Relaxed surfaces of Mn2FeSbO6 (P21/c)

Miller indices refer to the conventional cell with roughly a = 5.3 Å, b = 5.5 Å, c = 9.4 Å, beta = 124.2°. A slab's termination, or an adsorbate's site, needn't be the most stable one. Unless it was free, the lattice is the bulk crystal's, which may come from another functional.

A (011) slab (12 Fe, 24 Mn, 72 O and 12 Sb atoms), relaxed in r2SCAN+U:
120
Lattice="10.4806 0 0 -5.174 9.3776 0 0 0 27.5077" pbc="T T F"
Fe 0.301 0.051 7.605
O 1.496 7.635 7.553
Fe 2.66 4.569 7.72
O -3.651 7.972 7.694
O 1.082 1.746 7.973
O 3.849 3.123 8.027
O 0.796 4.48 8.059
Mn 5.613 6.335 8.087
Mn 0.009 6.486 8.104
O 6.246 1.751 8.203
O -1.613 2.941 8.209
O 3.637 6.097 8.329
O 3.928 8.985 8.324
Mn 3.078 1.252 8.49
O 6.412 4.551 8.506
O -1.899 6.075 8.687
O -1.102 8.792 8.719
Mn 7.944 1.386 8.851
Sb 2.634 7.688 9.067
Sb 0.109 2.991 9.158
Sb 5.367 3.09 9.283
Sb -2.591 7.785 9.414
Mn -2.459 4.476 9.536
O 7.202 0.019 10.023
O 1.172 6.568 9.975
O 6.196 6.984 10.014
O 1.918 0.148 10.229
O 9.537 1.549 10.258
O 4.297 1.753 10.343
O 1.599 2.982 10.481
O 7.079 2.961 10.456
O -0.75 4.337 10.474
Mn 2.609 4.852 10.454
Mn 0.019 9.219 10.504
O 4.634 4.416 10.65
Mn 5.181 9.032 10.677
O 3.678 7.318 10.769
O -1.58 7.381 11.071
Fe 2.587 1.547 11.517
Fe 5.322 6.183 11.537
Fe -0.009 6.302 11.518
Fe 7.972 1.639 11.688
O 6.81 5.111 12.154
O 1.588 5.196 12.198
Mn 0.155 3.384 12.404
O 0.717 8.071 12.352
Mn 5.332 3.295 12.464
O 5.9 8.009 12.497
O 8.859 0.17 12.64
O 6.23 1.385 12.594
O 3.589 0.297 12.679
Mn 2.756 7.643 12.662
O 0.968 1.413 12.77
O 3.27 3.047 12.908
O 8.631 2.964 12.943
Mn -2.506 7.758 12.951
O -0.943 5.642 13.112
O 4.158 5.825 13.117
Sb 5.271 0.033 13.702
Sb -2.563 4.7 13.693
Sb 10.468 0.014 13.804
Sb 2.647 4.726 13.814
O 6.406 3.601 14.388
O 1.027 3.784 14.395
Mn 2.59 1.667 14.555
O -3.185 6.379 14.599
O 1.934 6.461 14.564
O -0.883 8.012 14.737
Mn 7.809 1.782 14.843
O -3.504 9.127 14.826
O 4.335 8.04 14.913
O 1.706 9.255 14.867
O 4.664 1.416 15.009
Mn 5.233 6.13 15.043
Mn -0.071 6.041 15.102
O -0.632 1.353 15.155
O -1.504 4.229 15.309
O 3.755 4.315 15.352
Fe 2.593 7.786 15.818
Fe 0.094 3.123 15.988
Fe 5.243 3.243 15.97
Fe -2.503 7.878 15.989
O 1.665 2.045 16.435
O 6.887 2.109 16.736
Mn 5.384 0.394 16.831
O 5.931 5.01 16.857
Mn 0.064 0.206 17.004
O 0.833 5.089 17.033
O -1.515 6.444 17.026
Mn 7.956 4.573 17.053
O 3.485 6.465 17.051
O -4.213 7.673 17.164
O 1.028 7.876 17.25
O -1.834 9.277 17.279
O 8.535 0.028 17.482
O 4.368 2.441 17.493
O -1.087 2.856 17.532
Mn 2.543 4.949 17.97
Sb 2.675 1.641 18.093
Sb 5.198 6.335 18.224
Sb -0.025 6.434 18.349
Sb 7.931 1.737 18.439
Mn 2.62 8.039 18.655
O 1.186 0.633 18.788
O 1.982 3.351 18.819
O 4.153 4.874 19.001
Mn -2.993 8.173 19.015
O 6.634 0.442 19.18
O 6.928 3.33 19.176
O 1.697 6.483 19.298
O 4.318 7.675 19.303
Mn 0.075 2.938 19.403
Mn 4.953 3.09 19.419
O -0.712 4.944 19.447
O 6.715 6.303 19.48
O -0.998 7.679 19.535
O 3.736 1.454 19.812
Fe -2.576 4.858 19.787
Fe -0.218 9.373 19.902
O 9.068 1.788 19.953

A (011) slab (12 Fe, 24 Mn, 72 O and 12 Sb atoms), relaxed in r2SCAN+U with the first 46 atoms held:
120
Lattice="10.4806 0 0 -5.174 9.3776 0 0 0 26.9518" pbc="T T F"
O -1.599 7.289 10.993
O 3.641 7.289 10.993
Fe 2.637 1.579 11.549
Fe 7.877 1.579 11.549
Fe 0.05 6.267 11.549
Fe 5.29 6.267 11.549
O 1.699 5.246 12.105
O 6.939 5.246 12.105
O 0.699 8.05 12.418
O 5.94 8.05 12.418
Mn 0.089 3.321 12.453
Mn 5.329 3.321 12.453
O 3.614 0.235 12.645
O 8.855 0.235 12.645
O 0.985 1.398 12.716
O 6.225 1.398 12.716
O 3.285 2.996 12.928
O 8.525 2.996 12.928
Mn -2.485 7.702 12.885
Mn 2.756 7.702 12.885
O -0.939 5.675 13.182
O 4.301 5.675 13.182
Sb 0.008 0.023 13.754
Sb 5.249 0.023 13.754
Sb -2.579 4.712 13.754
Sb 2.662 4.712 13.754
O 1.022 3.75 14.326
O 6.263 3.75 14.326
Mn 2.568 1.722 14.623
Mn 7.808 1.722 14.623
O -3.202 6.428 14.58
O 2.038 6.428 14.58
O -0.902 8.026 14.792
O 4.338 8.026 14.792
O -3.531 9.189 14.863
O 1.709 9.189 14.863
O -0.616 1.374 15.089
O 4.624 1.374 15.089
Mn -0.006 6.103 15.055
Mn 5.234 6.103 15.055
O -1.616 4.178 15.403
O 3.625 4.178 15.403
Fe 0.033 3.157 15.958
Fe 5.273 3.157 15.958
Fe -2.554 7.846 15.958
Fe 2.686 7.846 15.958
Fe 0.323 0.101 7.628
Fe 5.563 0.101 7.628
Fe 2.715 4.527 7.63
Fe 7.955 4.527 7.63
O -3.735 7.916 7.631
O 1.506 7.916 7.631
O 1.019 1.829 7.824
O 6.26 1.829 7.824
O -1.406 3.067 7.898
O 3.834 3.067 7.898
O 0.85 4.578 7.932
O 6.091 4.578 7.932
Mn 0.126 6.459 8.125
Mn 5.366 6.458 8.125
O -1.824 6.113 8.477
O 3.417 6.113 8.477
O -1.158 8.845 8.56
O 4.082 8.845 8.56
Mn 2.865 1.431 8.717
Mn 8.105 1.431 8.717
Sb 0.167 3.117 9.105
Sb 5.407 3.117 9.105
Sb -2.62 7.755 9.304
Sb 2.62 7.755 9.304
O 1.106 6.667 9.945
O 6.347 6.667 9.945
O 1.868 0.037 10.069
O 7.108 0.037 10.069
O -0.783 1.746 10.166
O 4.457 1.746 10.166
O 1.832 2.957 10.166
O 7.072 2.957 10.166
Mn -2.513 4.805 10.416
Mn 2.727 4.805 10.416
O -0.491 4.429 10.542
O 4.749 4.429 10.542
Mn -0.04 9.283 10.767
Mn 5.2 9.283 10.767
O 1.633 2.03 16.494
O 6.874 2.03 16.494
O 0.834 5.161 16.888
O 6.074 5.161 16.888
Mn 0.029 0.377 17.048
Mn 5.27 0.377 17.048
O -1.695 6.447 17.09
O 3.545 6.447 17.09
O -0.962 2.422 17.419
O 4.278 2.422 17.419
O -4.228 7.857 17.402
O 1.013 7.857 17.402
O -1.997 9.256 17.559
O 3.243 9.256 17.559
Mn -2.666 4.883 17.856
Mn 2.574 4.883 17.856
Sb 2.586 1.748 18.222
Sb 7.826 1.748 18.222
Sb -0.049 6.306 18.35
Sb 5.192 6.306 18.35
Mn -2.707 7.852 18.738
Mn 2.533 7.851 18.738
O 1.714 3.491 18.757
O 6.954 3.491 18.757
O -0.991 4.652 18.914
O 4.249 4.652 18.914
O 0.935 1.05 18.976
O 6.175 1.05 18.976
Mn -0.054 2.784 19.245
Mn 5.186 2.785 19.245
O 1.653 6.274 19.315
O 6.894 6.274 19.315
O -1.053 7.505 19.479
O 4.187 7.505 19.479
O 3.704 1.874 19.81
O 8.944 1.874 19.81

A (001) slab (8 Fe, 16 Mn, 48 O and 8 Sb atoms), relaxed in r2SCAN+U with the first 28 atoms held:
80
Lattice="7.5102 0 0 -0.2204 7.53 0 0 0 28.242" pbc="T T F"
O 1.924 0.502 12.411
O 5.569 4.267 12.411
O 7.022 1.919 12.468
O 3.157 5.684 12.468
Fe 0.028 0.042 12.925
Sb 3.783 0.042 12.925
Sb -0.083 3.807 12.925
Fe 3.673 3.807 12.925
O 4.189 1.931 13.382
O 1.776 3.348 13.439
O 0.323 5.696 13.382
O 5.421 7.113 13.439
Mn 5.76 1.709 14.812
O 6.768 3.578 14.803
Mn 1.895 5.474 14.812
O 2.903 7.343 14.803
O 0.251 0.73 14.883
Mn 2.1 1.803 14.867
O 3.896 4.495 14.883
Mn 5.744 5.568 14.867
O 4.186 1.986 16.232
O 0.321 5.751 16.232
O 1.811 3.37 16.29
O 5.456 7.135 16.29
Sb 0.042 0.064 16.756
Fe 3.797 0.064 16.756
Fe -0.069 3.829 16.756
Sb 3.686 3.829 16.756
O 0.153 0.746 7.25
O 6.766 3.646 7.216
O 3.798 4.511 7.25
O 2.9 7.411 7.216
Mn 2.037 1.574 7.417
Mn 5.938 1.883 7.397
Mn 5.682 5.339 7.417
Mn 2.072 5.648 7.397
O 4.179 1.989 8.494
O 0.314 5.754 8.494
O 1.774 3.287 8.579
O 5.419 7.052 8.579
Fe 3.777 0.032 9.03
Fe -0.088 3.797 9.03
Sb 7.497 0.033 9.083
Sb 3.632 3.798 9.083
O 1.856 0.558 9.558
O 6.919 1.873 9.601
O 5.501 4.323 9.558
O 3.053 5.638 9.601
O 4.44 0.268 11.049
Mn 1.59 2.065 11.008
O 3.445 3.12 10.955
O 0.575 4.033 11.049
Mn 5.234 5.83 11.008
O 7.09 6.885 10.955
Mn 5.43 2.147 11.065
Mn 1.565 5.912 11.065
O 1.913 0.495 17.274
O 7.073 1.905 17.313
O 5.558 4.26 17.274
O 3.208 5.67 17.313
O 3.433 3.144 18.629
O 7.078 6.909 18.629
O 4.513 0.373 18.659
Mn 1.592 2.016 18.742
O 0.648 4.138 18.659
Mn 5.237 5.781 18.742
Mn 5.557 2.241 18.803
Mn 1.692 6.006 18.803
O 1.998 0.372 20.134
O 5.643 4.137 20.134
O 7.263 1.958 20.157
O 3.398 5.723 20.157
Sb 3.917 0.168 20.511
Fe 3.578 3.745 20.511
Sb 0.052 3.933 20.511
Fe 7.223 7.51 20.511
O 4.207 1.998 21.024
O 0.342 5.763 21.024
O 1.817 3.428 21.115
O 5.462 7.193 21.115

A (101) slab (16 Fe, 32 Mn, 96 O and 16 Sb atoms), relaxed in r2SCAN+U with the first 68 atoms held:
160
Lattice="10.7918 0 0 -0.0224 12.9431 0 0 0 27.4235" pbc="T T F"
Mn 0.282 1.305 11.318
Mn 5.678 1.305 11.318
Fe 0.01 4.497 11.383
Fe 5.406 4.497 11.383
Mn 5.134 7.688 11.448
Mn 10.53 7.688 11.448
Sb -0.001 10.968 11.383
Sb 5.394 10.968 11.383
O 1.689 3.433 11.598
O 7.084 3.433 11.598
O 2.403 0.77 11.791
O 7.799 0.77 11.791
O 4.368 2.861 11.947
O 9.764 2.861 11.947
O 1.642 10.496 12.382
O 7.038 10.496 12.382
O 5.08 12.58 12.524
O 10.476 12.58 12.524
O 4.371 9.925 12.728
O 9.767 9.925 12.728
Sb 2.716 2.385 12.935
Sb 8.112 2.385 12.935
Mn 2.446 5.652 12.876
Mn 7.842 5.652 12.876
Fe 2.705 8.857 12.935
Fe 8.1 8.857 12.935
Mn 2.963 12.062 12.993
Mn 8.359 12.062 12.993
O 1.038 7.789 13.141
O 6.434 7.789 13.141
O 0.329 5.133 13.345
O 5.725 5.133 13.345
O 3.767 7.217 13.488
O 9.163 7.217 13.488
O 1.064 1.91 13.922
O 6.46 1.91 13.922
O 3.028 4 14.078
O 8.424 4 14.078
O 3.743 1.337 14.272
O 9.139 1.337 14.272
Mn 0.275 10.025 14.421
Mn 5.671 10.025 14.421
Fe 0.026 0.274 14.486
Fe 5.422 0.274 14.486
Sb 0.015 6.745 14.486
Sb 5.411 6.745 14.486
Mn 5.15 3.465 14.551
Mn 10.546 3.465 14.551
O 1.682 12.153 14.7
O 7.078 12.153 14.7
O 2.397 9.49 14.893
O 7.793 9.49 14.893
O 4.361 11.581 15.05
O 9.757 11.581 15.05
O 1.658 6.273 15.484
O 7.054 6.273 15.484
O 5.096 8.357 15.627
O 10.492 8.357 15.627
O 4.387 5.702 15.831
O 9.783 5.702 15.831
Mn 2.462 1.429 15.979
Mn 7.858 1.429 15.979
Fe 2.721 4.634 16.037
Fe 8.117 4.634 16.037
Sb 2.709 11.105 16.037
Sb 8.105 11.105 16.037
Mn 2.979 7.839 16.095
Mn 8.375 7.839 16.095
O 5.114 12.921 7.412
O 10.51 12.921 7.412
O 1.434 9.972 7.95
O 6.83 9.972 7.95
O 4.279 9.949 7.975
O 9.675 9.949 7.975
Sb 0.003 1.777 8.053
Sb 5.399 1.777 8.053
Mn 0.221 11.303 8.122
Mn 5.617 11.303 8.122
O 1.491 7.206 8.412
O 6.887 7.206 8.412
Fe 0.135 8.641 8.482
Fe 5.531 8.641 8.482
Mn 0.452 5.568 8.715
Mn 5.848 5.568 8.715
O 4.401 6.868 8.725
O 9.797 6.868 8.725
O 2.226 4.846 8.848
O 7.622 4.846 8.848
O 1.624 1.599 9.2
O 7.02 1.599 9.2
Mn 2.825 9.872 9.419
Mn 8.221 9.872 9.419
O 5.02 4.069 9.457
O 10.415 4.07 9.457
O 4.258 1.356 9.66
O 9.654 1.356 9.66
Mn 3.012 3.226 9.836
Mn 8.408 3.226 9.836
Sb 2.775 6.534 9.788
Sb 8.17 6.534 9.788
Fe 2.725 0.156 9.983
Fe 8.12 0.156 9.983
O 1.041 11.964 9.952
O 6.437 11.964 9.952
O 0.263 9.307 10.336
O 5.659 9.307 10.336
O 3.736 11.481 10.415
O 9.132 11.481 10.415
O 3.032 8.244 10.784
O 8.428 8.244 10.784
O 1.076 6.152 10.853
O 6.472 6.152 10.853
O 3.771 5.663 11.248
O 9.167 5.663 11.248
O 1.106 3.453 16.16
O 6.502 3.453 16.16
O 3.818 2.972 16.548
O 9.214 2.972 16.548
O 0.353 0.887 16.644
O 5.749 0.887 16.644
O 1.035 10.596 16.991
O 6.431 10.596 16.991
O 2.925 12.773 17.092
O 8.321 12.773 17.092
Fe 0.036 8.983 17.439
Fe 5.432 8.983 17.439
O 3.735 10.098 17.462
O 9.131 10.098 17.462
Sb 0.103 2.602 17.627
Sb 5.499 2.602 17.627
Mn 0.337 5.919 17.576
Mn 5.733 5.919 17.576
O 1.583 7.793 17.773
O 6.979 7.793 17.773
O 2.351 5.057 17.951
O 7.747 5.057 17.951
Mn 0.252 12.198 18.03
Mn 5.648 12.198 18.03
O 4.363 7.54 18.256
O 9.759 7.54 18.255
O 4.949 4.298 18.55
O 10.345 4.298 18.55
O 1.727 2.262 18.693
O 7.123 2.262 18.693
Mn 3.163 3.571 18.698
Mn 8.559 3.571 18.698
Fe 2.897 0.493 18.927
Fe 8.293 0.493 18.927
O 4.213 1.949 19.017
O 9.609 1.949 19.017
Mn 3.013 10.752 19.327
Mn 8.409 10.752 19.327
Sb 2.725 7.353 19.374
Sb 8.121 7.353 19.374
O 4.217 12.116 19.418
O 9.613 12.116 19.418
O 1.672 12.106 19.49
O 7.068 12.106 19.49
O 2.498 9.147 20.044
O 7.894 9.147 20.044

A (11-3) slab (8 Fe, 16 Mn, 48 O and 8 Sb atoms), relaxed in r2SCAN+U:
80
Lattice="7.5333 0 0 -0.1781 10.7476 0 0 0 25.2635" pbc="T T F"
O 3.244 1.36 7.187
O 4.175 3.745 7.682
O 3.664 9.152 7.691
O 0.644 2.178 7.805
Mn 2.379 2.873 7.783
O 5.931 0.461 7.973
O 1.938 4.809 8.224
Mn 5.835 2.591 8.353
O 5.641 6.124 8.356
Sb 3.994 0.149 8.506
Fe 0.255 0.508 8.575
Fe 0.038 5.355 8.682
Sb 3.856 5.363 8.695
Mn 5.313 8.24 8.761
Mn 1.927 8.571 8.87
O 1.88 10.681 9.173
O 7.335 8.8 9.31
O 3.252 7.056 9.42
O 4.391 1.691 9.722
O 6.774 3.817 9.798
O 4.372 9.699 10.145
O 7.313 1.018 10.352
O 0.417 6.341 10.412
O 4.036 4.621 10.467
O 1.885 2.934 10.641
Mn 1.984 5.216 11.242
Mn 5.927 5.334 11.247
O 5.574 7.456 11.156
Sb -0.058 8.082 11.198
O 1.834 8.761 11.196
Mn 1.748 0.141 11.331
Sb 0.03 2.735 11.281
Fe 3.754 2.696 11.253
Mn 5.556 0.292 11.379
Fe 3.738 8.18 11.391
O 5.708 2.582 11.972
O 3.535 0.846 12.228
O 6.949 9.758 12.163
O 0.342 4.388 12.326
O 3.013 6.572 12.48
O 0.685 1.544 12.783
O 3.356 3.728 12.936
O 0.163 7.269 13.034
O 4.104 9.105 13.1
O 5.524 5.534 13.291
Mn 5.676 7.823 13.884
Mn 1.95 7.975 13.932
Fe 7.315 10.684 13.872
Mn 5.304 2.782 14.016
Mn 1.714 2.9 14.02
Fe -0.056 5.42 14.01
Sb 3.668 5.381 13.982
Sb 3.756 0.034 14.065
O 5.657 0.66 14.107
O 1.685 10.102 14.066
O 1.813 5.181 14.621
O 7.195 3.495 14.796
O 3.281 1.775 14.85
O 3.918 7.098 14.911
O 6.681 9.165 15.117
O 4.457 4.299 15.465
O 6.84 6.425 15.54
O 0.446 1.06 15.842
O 3.718 10.064 15.953
O 1.64 8.182 16.089
Mn 1.592 10.293 16.393
Mn 5.74 10.623 16.502
Fe 3.66 2.761 16.58
Sb 7.376 2.753 16.567
Fe 3.443 7.608 16.688
Sb 7.238 7.967 16.756
O 5.59 1.992 16.906
Mn 5.396 5.525 16.91
O 1.76 3.307 17.038
O 5.3 7.655 17.289
Mn 1.319 5.243 17.48
O 3.054 5.938 17.458
O 7.057 4.371 17.581
O -0.144 9.712 17.572
O 0.454 6.756 18.076

A (111) slab (8 Fe, 16 Mn, 48 O and 8 Sb atoms), relaxed in r2SCAN+U:
80
Lattice="7.5333 0 0 0.2613 10.7071 0 0 0 24.6282" pbc="T T F"
O 0.711 1.284 7.045
O 4.063 4.381 7.423
O 0.428 6.027 7.353
O 3.836 9.715 7.373
O 5.76 7.566 7.603
Mn 5.683 5.424 7.913
Mn 2.11 10.571 7.944
Mn 5.637 10.541 7.982
O 5.664 1.896 8.075
Mn 2.266 5.359 8.115
Sb 7.642 7.724 8.164
O 7.575 9.643 8.177
Sb 7.565 2.509 8.293
Fe 3.889 2.838 8.405
Fe 4.032 8.171 8.399
O 1.835 3.328 8.508
O 2.073 7.806 8.648
O 3.262 1.088 9.242
O 6.799 4.096 9.22
O 4.294 6.335 9.308
O 4.754 9.276 9.887
O 0.302 1.634 10.018
O 7.314 7.186 10.019
O 4.063 3.59 10.25
O 1.927 5.359 10.36
Mn 1.957 2.886 10.695
O 2.083 10.042 10.797
Sb 3.668 0.095 10.893
Mn 5.92 2.847 10.904
Mn 1.71 7.975 10.87
Sb 3.813 5.436 10.957
Fe 7.614 5.461 11.043
O 5.541 0.752 11.136
Fe 0.015 0.136 11.18
Mn 5.709 7.944 11.216
O 5.709 5.505 11.582
O 3.53 7.28 11.731
O 0.36 3.686 11.9
O 7.281 9.167 11.978
O 2.978 1.599 12.071
O 0.766 6.704 12.551
O 4.258 9.843 12.645
O 3.384 4.617 12.722
O 0.214 1.023 12.891
O 5.568 2.798 13.04
Mn 5.568 0.359 13.406
Fe 3.729 8.167 13.443
O 5.736 7.551 13.486
Fe 3.663 2.842 13.579
Sb 7.464 2.867 13.665
Mn 5.357 5.455 13.718
Sb 7.61 8.208 13.729
Mn 2.034 0.328 13.752
O 1.923 8.968 13.826
Mn 1.787 5.417 13.927
O 1.817 2.944 14.262
O 7.214 4.713 14.372
O 3.963 1.117 14.604
O 3.442 6.669 14.605
O 6.784 9.733 14.736
O 6.982 1.968 15.314
O 4.478 4.207 15.402
O 0.482 7.215 15.38
O 1.671 0.498 15.976
O 1.91 4.975 16.114
Fe 7.245 0.132 16.223
Fe 7.388 5.465 16.216
Sb 3.712 5.794 16.33
O 3.963 9.367 16.446
Sb 3.636 0.579 16.458
Mn 1.479 2.945 16.507
O 5.613 6.407 16.548
Mn 5.901 8.469 16.64
Mn 5.595 2.878 16.709
Mn 1.896 8.439 16.678
O 5.517 0.737 17.02
O 7.215 3.921 17.199
O 7.702 9.295 17.249
O 3.317 2.277 17.269
O 3.033 7.018 17.577

A (11-2) slab (16 Fe, 32 Mn, 96 O and 16 Sb atoms), relaxed in r2SCAN+U with the first 64 atoms held:
160
Lattice="7.5333 0 0 -0.1366 17.0912 0 0 0 27.7584" pbc="T T F"
O 6.894 5.021 11.365
O 3.059 13.567 11.365
Mn 1.718 0.927 11.697
Mn 5.416 9.473 11.697
Mn 5.575 1.019 11.761
O 1.877 3.716 11.768
Mn 1.74 9.565 11.761
O 5.576 12.261 11.768
O 4.018 5.495 12.145
O 3.295 8.162 12.143
O 0.183 14.04 12.145
O 6.993 16.707 12.143
Sb 0.021 3.442 12.4
Fe 3.787 3.442 12.4
Fe -0.048 11.988 12.4
Sb 3.719 11.988 12.4
O 3.557 1.389 12.654
O 0.445 7.268 12.656
O 7.255 9.935 12.654
O 4.143 15.814 12.656
O 5.697 3.169 13.031
Mn 1.999 5.865 13.039
O 1.862 11.714 13.031
Mn 5.698 14.41 13.039
Mn 5.857 5.957 13.102
Mn 2.022 14.503 13.102
O 0.681 1.863 13.435
O 4.379 10.409 13.435
O 0.424 4.696 13.887
O 5.589 7.932 13.872
O 4.123 13.242 13.887
O 1.754 16.477 13.872
Fe 0 0 14.083
Sb 3.767 0 14.083
Sb -0.068 8.546 14.083
Fe 3.698 8.546 14.083
O 5.643 0.614 14.294
O 3.274 3.85 14.279
O 1.808 9.159 14.294
O 6.972 12.395 14.279
O 3.018 6.682 14.73
O 6.716 15.228 14.73
Mn 5.374 2.588 15.063
Mn 1.699 2.681 15.126
O 5.534 5.377 15.134
Mn 1.54 11.134 15.063
Mn 5.397 11.226 15.126
O 1.699 13.923 15.134
O 3.253 1.277 15.509
O 0.142 7.156 15.511
O 6.952 9.823 15.509
O 3.84 15.702 15.511
Sb 3.678 5.103 15.766
Fe 7.444 5.103 15.766
Fe 3.609 13.649 15.766
Sb 7.376 13.649 15.766
O 0.404 0.384 16.022
O 7.213 3.051 16.02
O 4.102 8.929 16.022
O 3.379 11.596 16.02
O 1.821 4.83 16.397
Mn 5.656 7.526 16.405
O 5.519 13.376 16.397
Mn 1.821 16.072 16.405
O 5.24 6.063 6.851
O 1.406 14.608 6.851
Sb 0.159 5.191 7.279
Sb 3.858 13.737 7.279
Fe 3.792 5.224 7.523
O 2.025 6.009 7.467
Fe -0.042 13.769 7.523
O 5.724 14.555 7.467
O 3.588 0.355 7.627
O 7.287 8.901 7.627
O 3.35 3.411 7.979
O 7.048 11.957 7.979
Mn 5.684 7.681 8.071
Mn 1.849 16.225 8.071
Mn 1.647 7.911 8.327
Mn 5.345 16.457 8.327
O 5.821 1.812 8.41
O 1.986 10.359 8.41
O 0.288 3.761 8.699
O 3.987 12.307 8.699
O 7.187 6.371 8.791
O 3.352 14.917 8.791
Sb 3.88 1.753 8.934
Sb 0.045 10.299 8.934
Fe 0.06 1.767 9.13
O 3.69 8.217 9.122
Fe 3.758 10.313 9.13
O 7.389 16.763 9.122
O 4.308 5.518 9.387
O 0.474 14.064 9.386
O 1.985 1.665 9.617
O 5.684 10.21 9.617
Mn 2.174 4.198 9.746
Mn 5.872 12.743 9.746
Mn 5.869 4.199 9.753
Mn 2.035 12.745 9.752
O 4.512 0.191 10.134
O 0.677 8.736 10.134
O 4.328 2.964 10.506
O 1.946 6.266 10.477
O 0.492 11.509 10.506
O 5.644 14.811 10.477
Fe 0.045 6.918 10.704
Sb 3.815 6.894 10.696
Sb -0.02 15.44 10.696
Fe 3.743 15.464 10.705
O 7.137 2.171 10.937
O 3.302 10.716 10.937
O 5.678 7.504 10.955
O 1.843 16.05 10.955
Mn 1.939 7.516 16.506
Mn 5.637 16.062 16.506
O 4.345 3.532 16.839
O 0.51 12.078 16.839
O 5.534 0.979 17.216
O 3.967 6.482 17.164
O 1.699 9.524 17.216
O 0.132 15.027 17.164
Fe 3.673 1.701 17.389
Fe 7.372 10.246 17.389
Sb 7.358 1.669 17.476
Sb 3.523 10.215 17.476
O 7.004 5.592 17.56
O 3.169 14.137 17.56
O 1.701 2.289 17.99
O 6.644 8.325 18.01
O 5.399 10.835 17.99
O 2.809 16.871 18.01
O 1.64 7.149 18.706
O 5.338 15.695 18.706
O 6.861 3.107 18.802
Mn 1.198 4.03 18.846
O 3.026 11.653 18.802
Mn 4.896 12.575 18.846
Mn 4.921 3.926 18.999
Fe 3.481 6.48 18.976
Mn 1.086 12.471 18.999
Fe 7.18 15.025 18.976
O 0.041 0.356 19.063
O 3.739 8.902 19.063
O 3.068 4.613 19.203
Sb 7.197 6.634 19.171
O 6.766 13.158 19.203
Sb 3.362 15.18 19.171
O 4.212 2.166 19.26
O 0.377 10.712 19.26
Mn 5.37 0.505 19.57
Mn 2.059 0.735 19.629
O 5.294 5.912 19.556
Mn 1.535 9.051 19.57
Mn 5.757 9.28 19.629
O 1.459 14.457 19.556
O 0.511 5.154 20.105
O 4.21 13.699 20.105
O 7.226 8.092 20.481
O 3.391 16.637 20.481
